Relaxed structures: ZnInPSe

In ZnInPSe, every Se atom was replaced by S or Te. Each began in the structure of ZnInPSe, and the atoms and the lattice relaxed within its symmetry.

ZnInPSe (R3m), relaxed in N12 (VASP):
{"group": "R3m", "cell": {"a": 4.081, "c": 19.905}, "sites": [["In", "3a", 0, 0, 0.4903], ["P", "3a", 0, 0, 0.1161], ["Se", "3a", 0, 0, 0.6232], ["Zn", "3a", 0, 0, 0.9991]]}

ZnInPSe (R3m), relaxed in r2SCAN (GPAW):
{"group": "R3m", "cell": {"a": 4.105, "c": 19.989}, "sites": [["In", "3a", 0, 0, 0.4905], ["P", "3a", 0, 0, 0.1157], ["Se", "3a", 0, 0, 0.6235], ["Zn", "3a", 0, 0, 0.999]]}

ZnInPSe (R3m), relaxed in CAM-B3LYP (VASP):
{"group": "R3m", "cell": {"a": 4.108, "c": 20.164}, "sites": [["In", "3a", 0, 0, 0.4905], ["P", "3a", 0, 0, 0.1166], ["Se", "3a", 0, 0, 0.6224], ["Zn", "3a", 0, 0, 0.9993]]}

ZnInPSe (R3m), relaxed in BLYP (SIESTA):
{"group": "R3m", "cell": {"a": 4.255, "c": 20.702}, "sites": [["In", "3a", 0, 0, 0.4902], ["P", "3a", 0, 0, 0.1159], ["Se", "3a", 0, 0, 0.6231], ["Zn", "3a", 0, 0, 0.9994]]}

ZnInPS (R3m), relaxed in N12 (VASP):
{"group": "R3m", "cell": {"a": 3.998, "c": 19.394}, "sites": [["In", "3a", 0, 0, 0.4936], ["P", "3a", 0, 0, 0.1158], ["S", "3a", 0, 0, 0.6236], ["Zn", "3a", 0, 0, 0.9957]]}

ZnInPS (R3m), relaxed in CAM-B3LYP (VASP):
{"group": "R3m", "cell": {"a": 4.027, "c": 19.634}, "sites": [["In", "3a", 0, 0, 0.4934], ["P", "3a", 0, 0, 0.1163], ["S", "3a", 0, 0, 0.6227], ["Zn", "3a", 0, 0, 0.9963]]}

ZnInPTe (R3m), relaxed in PBEsol (GPAW):
{"group": "R3m", "cell": {"a": 4.209, "c": 20.716}, "sites": [["In", "3a", 0, 0, 0.4862], ["P", "3a", 0, 0, 0.1159], ["Te", "3a", 0, 0, 0.6231], ["Zn", "3a", 0, 0, 0.0035]]}

ZnInPTe (R3m), relaxed in N12 (VASP):
{"group": "R3m", "cell": {"a": 4.206, "c": 20.765}, "sites": [["In", "3a", 0, 0, 0.5142], ["P", "3a", 0, 0, 0.8838], ["Te", "3a", 0, 0, 0.3773], ["Zn", "3a", 0, 0, 0.996]]}

ZnInPTe (R3m), relaxed in CAM-B3LYP (VASP):
{"group": "R3m", "cell": {"a": 4.223, "c": 21.0}, "sites": [["In", "3a", 0, 0, 0.5138], ["P", "3a", 0, 0, 0.8835], ["Te", "3a", 0, 0, 0.378], ["Zn", "3a", 0, 0, 0.996]]}

ZnInPTe (R3m), relaxed in BLYP (SIESTA):
{"group": "R3m", "cell": {"a": 4.398, "c": 21.605}, "sites": [["In", "3a", 0, 0, 0.486], ["P", "3a", 0, 0, 0.1158], ["Te", "3a", 0, 0, 0.6228], ["Zn", "3a", 0, 0, 0.0041]]}

ZnInPTe (R3m), held on the lattice of ZnInPSe, relaxed in PBEsol (GPAW) (doubtful):
{"group": "R3m", "cell": {"a": 4.086, "c": 19.891}, "sites": [["In", "3a", 0, 0, 0.486], ["P", "3a", 0, 0, 0.1165], ["Te", "3a", 0, 0, 0.6234], ["Zn", "3a", 0, 0, 0.0029]]}

ZnInPTe (R3m), held on the lattice of ZnInPSe, relaxed in N12 (VASP):
{"group": "R3m", "cell": {"a": 4.081, "c": 19.907}, "sites": [["In", "3a", 0, 0, 0.4856], ["P", "3a", 0, 0, 0.1169], ["Te", "3a", 0, 0, 0.6229], ["Zn", "3a", 0, 0, 0.0033]]}

ZnInPTe (R3m), held on the lattice of ZnInPSe, relaxed in r2SCAN (GPAW):
{"group": "R3m", "cell": {"a": 4.105, "c": 19.991}, "sites": [["In", "3a", 0, 0, 0.5141], ["P", "3a", 0, 0, 0.8836], ["Te", "3a", 0, 0, 0.3766], ["Zn", "3a", 0, 0, 0.997]]}

ZnInPTe (R3m), held on the lattice of ZnInPSe, relaxed in HSE06 (VASP):
{"group": "R3m", "cell": {"a": 4.116, "c": 20.082}, "sites": [["In", "3a", 0, 0, 0.4857], ["P", "3a", 0, 0, 0.117], ["Te", "3a", 0, 0, 0.6227], ["Zn", "3a", 0, 0, 0.0033]]}

ZnInPTe (R3m), held on the lattice of ZnInPSe, relaxed in CAM-B3LYP (VASP):
{"group": "R3m", "cell": {"a": 4.109, "c": 20.186}, "sites": [["In", "3a", 0, 0, 0.4861], ["P", "3a", 0, 0, 0.1169], ["Te", "3a", 0, 0, 0.6223], ["Zn", "3a", 0, 0, 0.0034]]}
